Relaxed structures from a DFT study of interstitial F next to interstitial H in InGaZnO4 (P2/m); Ga and Zn ordered in rows

They can include metastable forms, forms that only their symmetry keeps from distorting, and reference structures, such as a clean host or a free molecule. Many lattices were held, and may come from another functional. Learned potentials proposed many of the starting structures, and made any amorphous part.

A supercell with the defect (1 F, 24 Ga, 1 H, 24 In, 96 O and 24 Zn atoms, charge +1, net moment 1 μB), relaxed in HSE06:
170
Lattice="-6.6269 -7.6318 8.5523 -6.6422 7.5823 -8.6074 -3.3892 -9.5682 -8.6349" pbc="T T T"
O -9.962 -1.943 -14.9
Ga -8.343 -2.899 -14.728
O -13.348 -5.815 -12.836
O -6.7 -5.774 -12.774
O -8.348 -2.908 -12.775
O -10.003 -0.064 -12.788
O -10.002 -5.812 -12.723
O -11.663 -2.934 -12.698
O -8.325 2.805 -12.679
In -10.016 -1.981 -11.76
In -11.685 -4.866 -11.726
In -8.353 -4.851 -11.701
In -8.365 0.885 -11.682
In -6.694 -1.965 -11.604
O -11.708 -6.783 -10.719
O -8.372 -6.764 -10.566
O -10.007 -3.96 -10.608
O -6.732 -3.889 -10.645
O -8.386 -1.049 -10.572
H -9.715 -1.976 -9.306
Ga -6.452 2.012 -8.8
Zn -11.702 -6.834 -8.741
Zn -5.034 -6.723 -8.684
Ga -10.046 -4.155 -8.672
Zn -6.686 -3.878 -8.668
Ga -13.372 -9.611 -8.649
Ga -8.347 -6.807 -8.625
Zn -8.011 -0.74 -8.614
Ga -8.312 4.705 -8.603
O -13.417 -7.744 -8.45
O -10.208 -2.322 -8.547
F -9.848 -0.066 -8.503
O -6.735 -7.738 -8.423
O -8.382 -4.936 -8.42
O -9.974 -7.679 -8.315
O -11.676 -4.926 -8.315
O -4.975 -4.789 -8.29
O -6.548 -1.929 -8.301
O -6.636 3.796 -8.348
O -7.877 1.187 -8.038
O -13.372 -9.626 -6.483
O -6.744 -9.617 -6.462
O -15.023 -6.774 -6.478
O -8.38 -6.786 -6.456
O -10.048 -3.935 -6.494
O -11.633 -1.04 -6.531
O -9.957 -9.577 -6.36
O -3.405 -3.863 -6.438
O -13.243 -3.838 -6.379
O -6.615 -3.821 -6.353
O -8.257 -0.978 -6.41
O -5.028 -1.008 -6.439
O -9.936 1.887 -6.378
O -8.351 4.688 -6.448
O -11.606 -6.739 -6.312
O -4.966 -6.679 -6.331
O -4.908 4.794 -6.269
Ga -9.985 -7.697 -6.17
Ga -11.649 -4.848 -6.186
O -6.72 1.826 -6.223
Ga -8.341 -10.533 -6.145
Zn -5.039 -10.519 -6.083
Zn -13.332 -7.701 -6.081
Zn -6.67 -7.684 -6.055
Ga -3.354 -7.643 -6.143
Zn -8.333 -4.839 -6.093
Ga -4.998 -4.798 -6.136
Zn -9.962 -2.002 -6.072
Ga -6.626 -1.942 -6.128
Ga -8.376 0.889 -6.055
Zn -6.629 3.841 -6.064
Zn -11.678 -10.53 -6.048
Zn -3.314 -1.933 -6.036
Zn -4.938 0.905 -6.037
O -11.647 -4.821 -4.254
O -13.283 -1.941 -4.271
O -8.344 -10.529 -4.205
O -9.982 -7.699 -4.227
O -5.005 -4.801 -4.193
O -6.665 -1.93 -4.206
O -8.351 0.876 -4.168
O -10 -13.353 -4.088
O -11.651 -10.514 -4.067
O -13.327 -7.7 -4.083
O -6.638 -7.658 -4.073
O -8.314 -4.789 -4.118
O -9.946 -1.937 -4.107
O -3.311 -1.925 -4.053
O -11.608 0.917 -4.116
O -4.971 0.927 -4.06
In -11.631 -6.737 -3.19
In -13.295 -3.842 -3.207
In -11.668 -12.442 -3.079
In -8.352 -12.429 -3.088
In -9.991 -9.582 -3.076
In -6.677 -9.567 -3.062
In -8.334 -6.713 -3.122
In -9.982 -3.857 -3.117
In -6.67 -3.838 -3.111
In -3.342 -3.835 -3.052
In -11.629 -0.996 -3.122
In -4.99 -0.988 -3.054
In -9.988 1.855 -3.063
In -6.642 1.855 -3.061
In -5.019 -6.69 -3.049
In -8.323 -1.005 -3.037
In -1.674 -0.97 -3.045
In -3.325 1.878 -3.029
O -11.693 -14.372 -2.111
O -6.695 -11.495 -2.087
O -8.35 -8.615 -2.086
O -13.269 -5.753 -2.071
O -10.023 -5.77 -2.127
O -11.664 -2.923 -2.131
O -5.029 -2.907 -2.07
O -6.669 -0.055 -2.063
O -8.367 -14.341 -1.985
O -9.999 -11.475 -1.962
O -11.64 -8.587 -1.966
O -6.713 -5.718 -1.999
O -3.355 -5.742 -2.033
O -8.327 -2.903 -1.969
O -9.987 -0.053 -1.958
O -4.989 -8.593 -1.941
O -1.643 -2.888 -1.934
O -3.331 -0.039 -1.924
Zn -11.582 -2.834 -0.156
Zn -6.675 -11.457 -0.106
Zn -8.311 -8.587 -0.101
Zn -9.953 -5.71 -0.149
Ga -6.801 -5.669 -0.071
Zn -5.006 -2.874 -0.083
Zn -6.638 -0.048 -0.073
Ga -8.371 -14.34 -0.046
Ga -10.004 -11.487 -0.026
Ga -11.585 -8.612 -0.032
Ga -5.039 -8.491 0.008
Zn -3.479 -5.685 -0.04
Ga -8.342 -2.862 -0.016
Ga -3.328 -0.046 0.016
O -8.394 -12.462 0.168
O -10.009 -9.6 0.168
O -11.634 -6.701 0.203
O -5.286 -6.607 0.221
O -6.745 -3.822 0.189
O -8.371 -0.996 0.161
O -1.706 -0.999 0.215
O -9.959 -15.274 0.273
O -6.615 -9.514 0.281
O -8.322 -6.65 0.295
O -9.929 -3.796 0.277
O -3.282 -3.777 0.301
O -11.582 -0.944 0.301
O -4.933 -0.95 0.312
O -8.245 -8.547 2.235
O -6.759 -5.713 2.249
O -8.357 -2.877 2.155
O -9.912 -5.683 2.275
O -4.921 -2.842 2.27
Ga -6.624 -9.528 2.388
Zn -8.323 -12.415 2.489
Ga -8.314 -6.669 2.474
Zn -5.054 -6.656 2.492
Ga -9.935 -3.813 2.475
Ga -3.313 -3.809 2.471
Zn -6.656 -3.795 2.562
O -8.332 -6.71 4.413
In -6.645 -5.729 5.485
O -6.655 -7.65 6.498
Zn -6.637 -7.624 8.473
